Relaxed structures from a DFT study of B on Si's site next to O on C's site in SiC (P63mc)

They can include metastable forms and reference structures, such as a clean host or a free molecule. Learned potentials proposed many of the starting structures, and made any amorphous part.

A periodic cell (BC199OSi199, charge +1), relaxed in HSE06:
400
Lattice="15.3642 0 0 -7.6821 13.3058 0 0 0 20.1129" pbc="T T T"
Si 0.001 0 -0.001
Si 3.073 0 -0.001
Si 6.144 0 -0.001
Si 9.217 -0.001 -0.001
Si 12.293 -0.001 -0.001
Si -1.535 2.66 -0.001
Si 1.538 2.661 0.001
Si 4.608 2.661 0.001
Si 7.681 2.66 -0.001
Si 10.755 2.66 -0.001
Si 0.001 5.323 -0.001
Si 3.073 5.323 0.001
Si 6.145 5.323 -0.001
Si 1.536 7.985 -0.001
Si 4.609 7.985 -0.001
Si -0.001 10.646 -0.002
Si 3.073 10.645 -0.002
Si 6.146 10.646 -0.002
C -1.535 2.658 1.887
C 1.539 2.657 1.891
C 4.607 2.657 1.891
C 7.68 2.658 1.887
C 10.755 2.658 1.886
C -3.072 5.319 1.884
C 0.001 5.319 1.887
C 3.073 5.32 1.889
C 6.144 5.319 1.887
C 9.218 5.319 1.885
C -1.536 7.982 1.885
C 1.536 7.983 1.886
C 4.609 7.983 1.886
C 7.682 7.982 1.885
C 10.755 7.981 1.883
C -6.146 10.643 1.886
C -3.073 10.643 1.886
C -0.001 10.645 1.888
C 3.073 10.644 1.886
C 6.147 10.645 1.888
C -7.68 13.304 1.888
C -4.609 13.302 1.889
C -1.539 13.304 1.888
C 1.535 13.304 1.888
C 4.611 13.304 1.888
Si 0.001 1.771 2.518
Si 3.073 1.767 2.522
Si 6.144 1.771 2.518
Si 9.218 1.772 2.514
Si 12.292 1.772 2.514
Si -1.535 4.432 2.513
Si 1.537 4.431 2.517
Si 4.608 4.431 2.517
Si 7.681 4.432 2.513
Si 10.755 4.432 2.512
Si -3.072 7.092 2.51
Si 0.001 7.093 2.512
Si 3.073 7.095 2.514
Si 6.144 7.093 2.512
Si 9.218 7.092 2.51
Si -4.609 9.753 2.509
Si -1.536 9.755 2.512
Si 1.536 9.757 2.514
Si 4.609 9.757 2.514
Si 7.682 9.755 2.512
Si -6.146 12.416 2.516
Si -3.073 12.416 2.516
Si -0.003 12.419 2.518
Si 3.073 12.418 2.515
Si 6.148 12.419 2.518
C 0.003 1.769 4.413
C 3.073 1.757 4.426
C 6.142 1.769 4.413
C 9.217 1.772 4.408
C 12.293 1.772 4.408
C -1.534 4.43 4.407
C 1.539 4.426 4.413
C 4.606 4.426 4.413
C 7.68 4.43 4.407
C 10.755 4.431 4.405
C -3.072 7.09 4.404
C 0.002 7.091 4.406
C 3.073 7.094 4.407
C 6.143 7.091 4.406
C 9.217 7.09 4.404
C -4.609 9.749 4.407
C -1.537 9.751 4.41
C 1.535 9.757 4.408
C 4.61 9.757 4.408
C 7.682 9.751 4.41
C -6.145 12.41 4.416
C -3.074 12.41 4.416
C -0.007 12.419 4.416
C 3.073 12.419 4.41
C 6.152 12.419 4.416
Si 0.007 0.001 5.04
Si 6.138 0.001 5.04
Si 9.217 0 5.03
Si 12.293 0 5.03
Si -1.535 2.657 5.028
Si 1.538 2.652 5.04
Si 4.607 2.652 5.04
Si 7.681 2.657 5.028
Si 10.755 2.657 5.026
Si 0.002 5.315 5.027
Si 3.073 5.319 5.029
Si 6.143 5.315 5.027
Si 9.217 5.314 5.024
Si 12.292 5.314 5.024
Si -1.534 7.973 5.022
Si 1.537 7.981 5.026
Si 4.609 7.981 5.026
Si 7.679 7.973 5.022
Si 10.755 7.971 5.019
Si -3.073 10.634 5.018
Si -0.001 10.643 5.027
Si 3.073 10.645 5.027
Si 6.146 10.643 5.027
Si 9.218 10.634 5.018
Si -4.609 13.287 5.04
C 0.021 0.003 6.94
C 6.125 0.003 6.94
C 9.213 0 6.918
C 12.297 0 6.918
C 1.546 2.645 6.932
C 4.599 2.645 6.931
C -1.532 2.655 6.916
C 7.677 2.655 6.916
C 10.755 2.656 6.914
C 0.005 5.313 6.915
C 3.073 5.323 6.916
C 6.14 5.313 6.915
C 9.216 5.312 6.912
C 12.294 5.312 6.912
C -1.533 7.971 6.911
C 1.536 7.983 6.914
C 4.61 7.983 6.914
C 7.678 7.971 6.911
C 10.755 7.967 6.91
C -3.074 10.625 6.927
C -0.006 10.643 6.917
C 3.073 10.645 6.916
C 6.152 10.643 6.917
C 9.219 10.625 6.927
C -4.609 13.259 6.959
Si 7.673 0.885 7.549
Si 10.755 0.884 7.544
Si 13.837 0.885 7.549
Si 0.006 3.538 7.545
Si 6.14 3.539 7.545
Si 9.216 3.539 7.542
Si 12.293 3.538 7.542
Si -1.533 6.195 7.54
Si 1.537 6.209 7.543
Si 4.609 6.209 7.543
Si 7.678 6.195 7.54
Si 10.755 6.19 7.538
Si -3.069 8.839 7.531
Si 9.215 8.838 7.531
Si 0 8.867 7.54
Si 3.073 8.871 7.542
Si 6.146 8.867 7.54
Si -4.609 11.481 7.491
Si -1.538 11.533 7.537
Si 1.534 11.532 7.541
Si 4.611 11.532 7.541
Si 7.684 11.533 7.537
Si 1.569 0.879 7.596
Si 4.576 0.879 7.596
Si 3.073 3.553 7.551
O -4.61 11.222 9.315
C 7.646 0.879 9.439
C 10.755 0.881 9.436
C 13.864 0.879 9.439
C 0.008 3.538 9.437
C 6.138 3.538 9.437
C 9.214 3.536 9.434
C 12.295 3.536 9.434
C 3.073 3.57 9.443
C -1.534 6.196 9.432
C 1.534 6.217 9.435
C 4.611 6.217 9.435
C 7.68 6.196 9.432
C 10.755 6.19 9.431
C -3.075 8.841 9.426
C 9.22 8.841 9.426
C -0.008 8.874 9.432
C 3.073 8.876 9.433
C 6.153 8.873 9.432
C -1.591 11.537 9.428
C 1.523 11.533 9.433
C 4.622 11.533 9.433
C 7.736 11.537 9.428
C 1.67 0.856 9.508
C 4.476 0.857 9.508
Si -3.048 10.577 10.043
Si 9.193 10.577 10.043
Si 0.06 0.013 10.073
Si 6.085 0.013 10.073
Si 9.204 0.001 10.057
Si 12.306 0.001 10.057
Si -1.529 2.655 10.059
Si 1.551 2.677 10.072
Si 4.595 2.677 10.072
Si 7.675 2.655 10.059
Si 10.755 2.654 10.057
Si 0.006 5.318 10.059
Si 3.073 5.339 10.061
Si 6.139 5.319 10.059
Si 9.215 5.308 10.056
Si 12.294 5.308 10.057
Si 10.755 7.95 10.058
Si -1.527 7.964 10.056
Si 1.536 7.99 10.056
Si 4.61 7.99 10.056
Si 7.672 7.964 10.056
Si -0.013 10.646 10.054
Si 3.073 10.649 10.055
Si 6.159 10.646 10.054
B 3.073 0.452 10.224
C 3.073 0.052 11.802
C 0.001 0.01 11.943
C 6.144 0.01 11.943
C 9.215 0.004 11.941
C 12.295 0.004 11.941
C -1.535 2.665 11.943
C 7.681 2.665 11.943
C 10.755 2.662 11.942
C -3.073 5.322 11.941
C -0.002 5.331 11.943
C 3.073 5.336 11.945
C 6.147 5.331 11.943
C 9.218 5.322 11.941
C -1.542 7.989 11.937
C 1.534 7.993 11.94
C 4.611 7.993 11.94
C 7.687 7.989 11.937
C 10.755 7.98 11.937
C -6.114 10.664 11.898
C -3.105 10.664 11.898
C -0.009 10.654 11.934
C 3.073 10.652 11.939
C 6.154 10.653 11.934
C 1.534 2.684 11.951
C 4.611 2.684 11.951
Si -6.125 12.458 12.52
Si -3.093 12.458 12.52
Si 0.001 1.787 12.574
Si 3.073 1.804 12.567
Si 6.144 1.787 12.574
Si 9.217 1.778 12.573
Si 12.292 1.778 12.573
Si -1.536 4.439 12.573
Si 7.681 4.439 12.573
Si 10.755 4.435 12.573
Si 1.535 4.453 12.579
Si 4.61 4.453 12.579
Si -3.072 7.093 12.571
Si 0 7.104 12.572
Si 3.073 7.108 12.573
Si 6.146 7.105 12.572
Si 9.218 7.093 12.571
Si -4.609 9.752 12.564
Si -1.542 9.766 12.556
Si 1.534 9.765 12.568
Si 4.611 9.765 12.568
Si 7.688 9.766 12.556
Si -0.003 12.427 12.57
Si 3.073 12.426 12.569
Si 6.149 12.427 12.57
C -4.609 9.76 14.447
C -1.546 9.768 14.446
C 7.691 9.768 14.446
C -6.133 12.429 14.424
C -3.086 12.429 14.424
C 0.001 1.781 14.461
C 3.073 1.778 14.455
C 6.144 1.781 14.461
C 9.218 1.778 14.463
C 12.292 1.778 14.463
C -1.536 4.44 14.463
C 1.537 4.445 14.467
C 4.609 4.445 14.467
C 7.681 4.44 14.463
C 10.755 4.438 14.462
C -3.074 7.099 14.459
C -0.002 7.104 14.461
C 3.073 7.106 14.463
C 6.147 7.104 14.461
C 9.219 7.099 14.459
C 1.534 9.765 14.458
C 4.612 9.765 14.458
C -0.003 12.425 14.458
C 3.073 12.425 14.46
C 6.149 12.425 14.458
Si 0.007 0.005 15.071
Si 3.073 0.006 15.074
Si 6.138 0.005 15.071
Si 9.217 0.004 15.083
Si 12.292 0.004 15.083
Si -1.537 2.666 15.086
Si 1.536 2.669 15.083
Si 4.61 2.669 15.083
Si 7.682 2.666 15.086
Si 10.755 2.664 15.085
Si -3.073 5.324 15.085
Si -0.001 5.329 15.087
Si 3.073 5.332 15.089
Si 6.147 5.329 15.087
Si 9.218 5.324 15.085
Si -4.609 7.985 15.081
Si -1.54 7.99 15.079
Si 1.535 7.991 15.084
Si 4.61 7.991 15.084
Si 7.685 7.99 15.079
Si -6.14 10.657 15.069
Si -3.078 10.657 15.069
Si -0.004 10.652 15.078
Si 3.073 10.651 15.082
Si 6.149 10.652 15.078
C 0.005 0.002 16.96
C 3.073 0.004 16.961
C 6.141 0.002 16.96
C 9.217 0.002 16.968
C 12.292 0.002 16.968
C -1.535 2.664 16.97
C 1.538 2.665 16.968
C 4.608 2.665 16.968
C 7.681 2.664 16.97
C 10.755 2.663 16.97
C -3.073 5.325 16.97
C 0 5.327 16.971
C 3.073 5.327 16.973
C 6.146 5.327 16.971
C 9.218 5.325 16.97
C -4.609 7.988 16.965
C -1.538 7.989 16.965
C 1.536 7.988 16.969
C 4.61 7.988 16.969
C 7.683 7.989 16.965
C -0.003 10.647 16.964
C 3.073 10.648 16.967
C 6.148 10.647 16.964
C -6.144 10.651 16.957
C -3.075 10.651 16.957
Si 1.537 0.89 17.595
Si 4.608 0.89 17.595
Si 7.679 0.888 17.595
Si 10.755 0.888 17.599
Si 13.83 0.888 17.595
Si 9.218 3.55 17.599
Si 12.292 3.55 17.599
Si 0.001 3.551 17.6
Si 3.073 3.552 17.6
Si 6.145 3.551 17.6
Si -1.537 6.213 17.598
Si 1.536 6.214 17.601
Si 4.609 6.214 17.601
Si 7.682 6.213 17.598
Si 10.755 6.212 17.597
Si -3.073 8.876 17.593
Si -0.001 8.874 17.597
Si 3.073 8.874 17.599
Si 6.146 8.874 17.597
Si 9.219 8.876 17.593
Si -4.609 11.537 17.593
Si -1.538 11.535 17.593
Si 1.535 11.534 17.596
Si 4.61 11.534 17.596
Si 7.684 11.535 17.593
C 1.537 0.887 19.49
C 4.608 0.887 19.49
C 7.68 0.886 19.489
C 10.755 0.886 19.491
C 13.83 0.886 19.489
C 0.001 3.548 19.492
C 3.073 3.549 19.493
C 6.144 3.548 19.492
C 9.218 3.548 19.491
C 12.292 3.548 19.491
C -1.536 6.211 19.49
C 1.536 6.211 19.492
C 4.609 6.211 19.492
C 7.682 6.211 19.49
C 10.755 6.21 19.489
C -3.073 8.873 19.486
C -0.001 8.872 19.49
C 3.073 8.872 19.491
C 6.146 8.872 19.49
C 9.218 8.873 19.486
C -4.609 11.533 19.487
C -1.538 11.533 19.488
C 1.535 11.532 19.489
C 4.61 11.532 19.489
C 7.683 11.533 19.488
Si -3.073 5.322 20.11
Si 9.218 5.322 20.11
Si -4.609 7.984 20.107
Si -1.537 7.985 20.11
Si 7.682 7.985 20.11
Si -6.146 10.645 20.109
Si -3.073 10.645 20.109

A periodic cell (BC199OSi199, net moment 1 μB), relaxed in HSE06:
400
Lattice="15.3642 0 0 -7.6821 13.3058 0 0 0 20.1129" pbc="T T T"
Si -0.001 0.002 -0.001
Si 6.144 0 -0.002
Si 9.218 0 0.001
Si 12.291 0.002 0.002
Si -1.537 2.661 -0.001
Si 7.682 2.661 -0.001
Si 10.756 2.66 0.002
Si -3.072 5.321 -0.001
Si 9.22 5.322 -0.001
Si -4.609 7.983 -0.002
Si 7.683 7.984 -0.001
Si -6.146 10.646 -0.002
Si -0.001 10.644 -0.002
Si 3.072 10.645 -0.001
Si 6.146 10.646 -0.001
C 0.001 0.003 1.888
C 3.073 0.001 1.887
C 6.146 0 1.886
C 9.22 0.001 1.889
C 12.294 0.005 1.891
C -1.533 2.663 1.889
C 1.538 2.663 1.886
C 4.611 2.662 1.885
C 7.685 2.662 1.887
C 10.76 2.662 1.891
C -3.07 5.322 1.888
C 0.002 5.323 1.886
C 3.075 5.324 1.883
C 6.149 5.324 1.884
C 9.222 5.323 1.887
C -4.607 7.983 1.887
C -1.536 7.983 1.887
C 1.538 7.985 1.885
C 4.612 7.986 1.884
C 7.684 7.985 1.886
C -6.145 10.647 1.887
C -3.073 10.645 1.886
C 0 10.645 1.886
C 3.075 10.648 1.887
C 6.148 10.648 1.887
Si 0.002 1.776 2.518
Si 3.075 1.776 2.513
Si 6.149 1.775 2.513
Si 9.223 1.776 2.519
Si 12.298 1.778 2.525
Si -1.534 4.436 2.518
Si 1.54 4.438 2.511
Si 4.613 4.437 2.511
Si 7.686 4.436 2.514
Si 10.758 4.435 2.519
Si -3.071 7.095 2.518
Si 0.002 7.098 2.513
Si 3.076 7.099 2.511
Si 6.148 7.098 2.513
Si 9.221 7.097 2.515
Si -4.609 9.758 2.515
Si -1.536 9.758 2.514
Si 1.538 9.761 2.513
Si 4.611 9.761 2.514
Si 7.683 9.76 2.515
Si -6.146 12.421 2.518
Si -3.072 12.419 2.514
Si 0.001 12.42 2.514
Si 3.076 12.423 2.519
Si 6.147 12.422 2.519
C 0.007 1.78 4.415
C 3.078 1.777 4.409
C 6.152 1.775 4.406
C 9.228 1.777 4.412
C 12.307 1.783 4.426
C -1.529 4.439 4.415
C 1.544 4.44 4.406
C 4.616 4.438 4.404
C 7.688 4.436 4.407
C 10.76 4.435 4.412
C -3.07 7.093 4.413
C 0.005 7.1 4.409
C 3.078 7.101 4.404
C 6.15 7.099 4.406
C 9.221 7.097 4.408
C -4.609 9.758 4.409
C -1.535 9.758 4.408
C 1.54 9.763 4.406
C 4.613 9.762 4.407
C 7.684 9.76 4.408
C -6.148 12.424 4.413
C -3.072 12.42 4.408
C 0.003 12.421 4.407
C 3.08 12.426 4.412
C 6.148 12.424 4.412
Si -0.004 0.005 5.041
Si 3.074 0.001 5.028
Si 6.148 0.001 5.028
Si 9.222 0.002 5.031
Si 12.299 0.007 5.045
Si -1.52 2.671 5.049
Si 1.545 2.666 5.022
Si 4.619 2.664 5.024
Si 7.69 2.663 5.03
Si 10.765 2.665 5.045
Si -3.07 5.317 5.041
Si 0.008 5.328 5.022
Si 3.083 5.329 5.021
Si 6.153 5.325 5.026
Si 9.224 5.323 5.032
Si -4.608 7.983 5.031
Si -1.535 7.984 5.028
Si 1.543 7.991 5.024
Si 4.615 7.989 5.026
Si 7.686 7.986 5.029
Si -6.146 10.647 5.031
Si -3.073 10.645 5.028
Si 0.002 10.647 5.028
Si 6.148 10.649 5.032
Si 3.078 10.651 5.03
C -0.01 0.015 6.933
C 3.072 0.006 6.916
C 6.146 0.001 6.914
C 9.219 0.001 6.915
C 12.302 0.017 6.932
C 1.553 2.672 6.924
C 4.622 2.664 6.91
C 7.693 2.661 6.915
C 10.774 2.662 6.932
C -3.065 5.306 6.933
C 0.017 5.332 6.924
C 3.087 5.331 6.909
C 6.155 5.325 6.913
C 9.226 5.321 6.917
C -4.606 7.98 6.917
C -1.532 7.98 6.916
C 1.545 7.994 6.91
C 4.617 7.991 6.913
C 7.687 7.986 6.915
C -6.148 10.65 6.917
C -3.073 10.645 6.915
C 0.001 10.645 6.914
C 3.078 10.654 6.915
C 6.148 10.652 6.917
C -1.495 2.685 6.964
Si 1.533 0.888 7.539
Si 4.613 0.89 7.542
Si 7.685 0.887 7.545
Si 0.044 3.574 7.503
Si 3.101 3.56 7.534
Si 6.16 3.551 7.543
Si -1.537 6.206 7.539
Si 1.561 6.228 7.534
Si 4.625 6.219 7.541
Si 7.692 6.212 7.545
Si -3.072 8.868 7.543
Si 0.004 8.873 7.542
Si 3.083 8.882 7.543
Si 6.153 8.879 7.545
Si 9.222 8.873 7.545
Si -4.611 11.534 7.543
Si -1.536 11.532 7.543
Si 1.538 11.534 7.545
Si 10.753 0.886 7.556
Si 13.824 0.917 7.607
Si 9.231 3.546 7.554
Si 12.315 3.53 7.607
Si 10.763 6.202 7.551
Si 4.614 11.544 7.554
Si 7.679 11.543 7.551
O 0.289 3.715 9.3
C 1.507 0.93 9.427
C 4.604 0.892 9.433
C 7.675 0.885 9.436
C 10.735 0.876 9.441
C 9.227 3.542 9.441
C 3.099 3.566 9.426
C 6.156 3.552 9.434
C -1.514 6.163 9.427
C 1.565 6.224 9.426
C 4.626 6.22 9.432
C 7.695 6.212 9.435
C 10.779 6.184 9.439
C -3.067 8.859 9.433
C 0.001 8.864 9.433
C 3.081 8.878 9.434
C 6.154 8.881 9.435
C 9.225 8.874 9.436
C -4.617 11.543 9.433
C -1.541 11.529 9.434
C 1.531 11.527 9.436
C 4.608 11.542 9.441
C 7.672 11.566 9.439
C 13.789 0.996 9.503
C 12.366 3.461 9.503
Si 1.608 2.67 10.046
Si 0.044 5.38 10.046
Si 3.061 0.016 10.055
Si 12.282 0.026 10.077
Si 15.317 0.05 10.068
Si 10.772 2.641 10.077
Si 4.627 2.662 10.057
Si 7.69 2.66 10.059
Si 3.1 5.338 10.057
Si 6.16 5.326 10.056
Si 9.229 5.314 10.059
Si 12.311 5.257 10.068
Si -1.529 7.966 10.055
Si 1.546 7.999 10.057
Si 4.619 7.995 10.056
Si 7.688 7.987 10.057
Si 10.761 7.968 10.057
Si -3.077 10.642 10.055
Si -0.004 10.642 10.056
Si 3.075 10.652 10.059
Si 6.143 10.658 10.059
Si 9.208 10.658 10.057
Si -1.541 13.304 10.056
Si 1.527 13.301 10.06
B 13.393 2.41 10.249
C 13.782 2.635 11.829
C 3.061 0.002 11.935
C 15.354 0.003 11.943
C 1.509 2.676 11.899
C 4.603 2.662 11.939
C 7.673 2.658 11.944
C -0.001 5.292 11.899
C 3.074 5.324 11.938
C 6.147 5.322 11.941
C 9.217 5.32 11.944
C 12.289 5.313 11.943
C -1.541 7.973 11.935
C 1.534 7.978 11.939
C 4.61 7.985 11.941
C 7.682 7.984 11.942
C 10.754 7.978 11.941
C -3.079 10.641 11.939
C -0.007 10.638 11.941
C 3.065 10.639 11.944
C 6.143 10.645 11.944
C 9.214 10.647 11.941
C -1.546 13.303 11.941
C 1.525 13.299 11.946
C 10.731 2.654 11.956
C 4.591 13.289 11.956
Si -0.05 1.79 12.522
Si 3.059 1.776 12.549
Si 12.278 1.766 12.544
Si -1.548 4.385 12.522
Si -0.005 7.084 12.549
Si 6.139 1.771 12.571
Si 9.207 1.769 12.577
Si 1.534 4.434 12.561
Si 4.612 4.436 12.569
Si 7.682 4.431 12.571
Si 10.748 4.424 12.572
Si -3.076 7.084 12.566
Si 3.075 7.098 12.569
Si 6.146 7.097 12.57
Si 9.217 7.093 12.569
Si -4.615 9.754 12.567
Si -1.542 9.751 12.567
Si 1.53 9.753 12.571
Si 4.606 9.76 12.571
Si 7.678 9.759 12.569
Si -6.158 12.422 12.566
Si -3.082 12.418 12.567
Si -0.009 12.414 12.571
Si 3.063 12.412 12.577
Si 6.133 12.419 12.572
C -0.015 1.779 14.431
C 3.06 1.777 14.445
C -1.54 4.42 14.431
C 1.533 4.434 14.448
C -0.004 7.084 14.445
C 6.137 1.772 14.462
C 9.208 1.768 14.468
C 12.281 1.768 14.455
C 4.607 4.435 14.46
C 7.679 4.432 14.463
C 10.75 4.431 14.463
C -3.076 7.091 14.458
C 3.071 7.095 14.46
C 6.143 7.095 14.462
C 9.215 7.094 14.462
C -4.615 9.755 14.46
C -1.542 9.752 14.459
C 1.53 9.752 14.462
C 4.605 9.756 14.463
C 7.678 9.756 14.462
C -6.153 12.419 14.458
C -3.081 12.417 14.459
C -0.009 12.414 14.463
C 3.062 12.413 14.468
C 6.139 12.417 14.463
Si 3.064 0.001 15.075
Si 12.283 0 15.08
Si 15.356 0.005 15.07
Si 1.521 2.659 15.067
Si 4.601 2.66 15.077
Si 7.676 2.658 15.085
Si 10.75 2.655 15.08
Si 13.816 2.655 15.069
Si -0.01 5.311 15.067
Si 3.069 5.321 15.078
Si 6.144 5.321 15.083
Si 9.216 5.319 15.083
Si 12.291 5.313 15.07
Si -1.54 7.976 15.075
Si 1.531 7.977 15.077
Si 4.607 7.983 15.083
Si 7.68 7.983 15.083
Si 10.752 7.98 15.081
Si -3.079 10.642 15.08
Si -0.006 10.64 15.082
Si 3.067 10.641 15.085
Si 6.141 10.645 15.083
Si 9.214 10.645 15.081
Si -1.544 13.303 15.082
Si 1.528 13.302 15.087
C 3.069 0.001 16.964
C 15.36 0.003 16.962
C 1.53 2.66 16.958
C 4.603 2.66 16.965
C 7.677 2.66 16.972
C 10.751 2.659 16.97
C 13.823 2.659 16.962
C -0.005 5.318 16.958
C 3.069 5.32 16.965
C 6.143 5.321 16.969
C 9.216 5.32 16.97
C 12.291 5.318 16.962
C -1.538 7.98 16.964
C 1.532 7.98 16.965
C 4.607 7.982 16.969
C 7.68 7.983 16.97
C 10.753 7.982 16.968
C -3.076 10.643 16.967
C -0.004 10.642 16.969
C 3.069 10.642 16.972
C 6.143 10.644 16.97
C 9.216 10.645 16.968
C -1.541 13.304 16.969
C 1.532 13.303 16.973
C 4.605 13.304 16.97
Si 1.532 0.887 17.592
Si 4.605 0.886 17.595
Si 7.678 0.886 17.599
Si 10.752 0.886 17.599
Si 13.824 0.887 17.595
Si -0.006 3.545 17.591
Si 3.067 3.546 17.592
Si 6.142 3.547 17.597
Si 9.216 3.546 17.599
Si 12.289 3.545 17.595
Si -1.539 6.206 17.593
Si 1.531 6.206 17.592
Si 4.606 6.208 17.596
Si 7.681 6.208 17.598
Si 10.755 6.206 17.595
Si -3.074 8.868 17.595
Si -0.003 8.868 17.595
Si 3.069 8.868 17.597
Si 6.144 8.87 17.598
Si 9.217 8.87 17.597
Si -4.612 11.532 17.595
Si -1.54 11.53 17.597
Si 1.533 11.53 17.599
Si 4.606 11.531 17.599
Si 7.679 11.534 17.595
C 1.535 0.888 19.488
C 4.608 0.887 19.489
C 7.681 0.887 19.492
C 10.754 0.887 19.493
C 13.827 0.888 19.49
C -0.001 3.548 19.487
C 3.071 3.548 19.487
C 6.144 3.548 19.49
C 9.219 3.547 19.493
C 12.291 3.547 19.49
C -1.537 6.208 19.488
C 1.535 6.208 19.487
C 4.608 6.209 19.489
C 7.683 6.209 19.491
C 10.756 6.208 19.489
C -3.073 8.87 19.489
C -0.001 8.87 19.489
C 3.071 8.87 19.49
C 6.146 8.871 19.491
C 9.219 8.871 19.491
C -4.61 11.533 19.489
C -1.538 11.531 19.49
C 1.535 11.531 19.492
C 4.608 11.533 19.493
C 7.682 11.534 19.489
Si 3.071 0.001 20.11
Si 1.535 2.661 20.109
Si 4.608 2.661 20.109
Si -0.001 5.322 20.109
Si 3.072 5.322 20.107
Si 6.146 5.322 20.11
Si -1.537 7.982 20.111
Si 1.535 7.983 20.109
Si 4.609 7.984 20.11
Si -3.074 10.644 20.11
